Relaxed surfaces of LaNi2Si2 (I4/mmm)

Miller indices refer to the conventional cell with roughly a = 4.1 Å, c = 9.7 Å. A slab's termination, or an adsorbate's site, needn't be the most stable one. Unless it was free, the lattice is the bulk crystal's, which may come from another functional.

A (103) slab (6 La, 12 Ni and 12 Si atoms), relaxed in r2SCAN:
30
Lattice="4.1021 0 0 -2.051 7.8277 0 0 0 29.5861" pbc="T T F"
Ni 2.049 1.396 8.227
La 2.05 4.662 8.418
Si -0.002 7.006 8.437
Si -0.002 2.248 8.672
Ni 2.049 7.792 9.028
Ni 0.001 5.982 10.475
Si -0.001 3.741 10.707
La 2.05 1.378 11.031
Si 2.051 6.772 11.178
Ni 2.05 4.468 11.586
Ni 0 2.885 12.898
Si -0.001 0.583 13.297
La 0 5.973 13.519
Si 2.051 3.573 13.766
Ni 2.05 1.272 14.165
Ni 2.052 7.467 15.421
Si 2.051 5.166 15.82
La 0 2.766 16.067
Si 2.052 0.329 16.289
Ni 0 5.855 16.689
Ni 2.052 4.271 18
Si 2.051 1.967 18.408
La 2.052 7.362 18.555
Si 0.001 4.998 18.879
Ni -0.001 2.757 19.111
Ni 2.053 0.948 20.558
Si 0.002 6.491 20.914
Si 0.002 1.733 21.149
La 2.052 4.077 21.168
Ni 2.053 7.343 21.359

A (001) slab (3 La, 6 Ni and 6 Si atoms), relaxed in r2SCAN with the first 5 atoms held:
15
Lattice="4.1021 0 0 0 4.1021 0 0 0 28.8447" pbc="T T F"
La 2.051 2.051 12.659
Si 0 0 13.97
Ni 2.051 0 15.078
Ni 0 2.051 15.078
Si 2.051 2.051 16.186
La 0 0 8.03
Si 2.051 2.051 9.143
Ni 2.051 0 10.238
Ni 0 2.051 10.238
Si 0 0 11.388
La 0 0 17.455
Si 2.051 2.051 18.85
Ni 2.051 0 19.926
Ni 0 2.051 19.926
Si 0 0 20.828

A (112) slab (6 La, 12 Ni and 12 Si atoms), relaxed in r2SCAN:
30
Lattice="5.6414 0 0 0 5.8012 0 0 0 29.4275" pbc="T T F"
Si 3.031 0 7.962
La 4.211 2.901 8.363
Ni 1.329 1.272 8.763
Ni 1.329 4.529 8.763
Si 5.149 0 9.212
Si 1.553 2.901 10.298
Ni 5.461 1.499 10.976
Ni 5.461 4.302 10.976
La 2.649 0 11.053
Si 3.752 2.901 11.609
Si 0.036 0 12.773
Ni 4.003 1.455 13.43
Ni 4.003 4.346 13.43
La 1.178 2.901 13.475
Si 2.312 0 14.17
Si 4.172 2.901 15.258
La 5.307 0 15.953
Ni 2.482 1.445 15.997
Ni 2.482 4.356 15.997
Si 0.807 2.901 16.654
Si 2.733 0 17.819
La 3.835 2.901 18.375
Ni 1.023 1.402 18.451
Ni 1.023 4.4 18.451
Si 4.932 0 19.13
Si 1.336 2.901 20.215
Ni 5.156 1.628 20.664
Ni 5.156 4.173 20.664
La 2.273 0 21.064
Si 3.454 2.901 21.465

A (105) slab (12 La, 24 Ni and 24 Si atoms), relaxed in r2SCAN:
60
Lattice="4.1021 0 0 0 22.6787 0 0 0 26.1424" pbc="T T F"
La 0 0.057 7.938
Si 2.051 2.306 8.247
Si 0 13.619 8.438
Ni 2.051 4.51 8.623
Ni 0 15.785 8.615
Ni 0 2.917 9.069
Si 0 5.237 9.247
Ni 2.051 14.174 9.172
Si 2.051 16.517 9.234
La 2.051 7.656 9.549
La 0 18.921 9.522
Si 2.051 21.28 9.761
Ni 2.051 0.865 10.041
Si 0 9.964 10.145
Ni 0 12.259 10.168
Ni 2.051 10.637 10.846
Ni 0 21.781 10.806
Si 0 1.445 10.938
Si 2.051 12.878 11.086
La 2.051 3.856 11.33
La 0 15.285 11.431
Si 0 6.227 11.563
Si 2.051 17.638 11.576
Ni 2.051 19.964 11.683
Ni 0 8.451 11.866
Ni 2.051 6.778 12.573
Si 2.051 9.12 12.64
Ni 0 18.152 12.565
Si 0 20.465 12.722
La 2.051 0.193 12.978
La 0 11.565 13.165
Si 2.051 13.972 13.42
Si 0 2.639 13.502
Ni 0 4.981 13.57
Ni 2.051 16.286 13.577
Ni 2.051 3.307 14.276
Ni 0 14.474 14.459
Si 2.051 5.532 14.579
Si 0 16.8 14.566
La 2.051 19.152 14.711
La 0 7.903 14.812
Si 0 21.56 15.057
Si 2.051 10.313 15.204
Ni 0 1.122 15.297
Ni 2.051 12.657 15.336
Si 2.051 1.794 15.997
Ni 2.051 22.179 15.975
Ni 0 10.894 16.101
Si 0 13.158 16.382
La 0 4.103 16.593
La 2.051 15.516 16.62
Si 2.051 6.522 16.895
Si 0 17.92 16.908
Ni 0 20.264 16.97
Ni 2.051 8.842 17.073
Ni 0 7.249 17.52
Ni 2.051 18.653 17.527
Si 2.051 20.819 17.704
Si 0 9.453 17.895
La 2.051 11.702 18.204
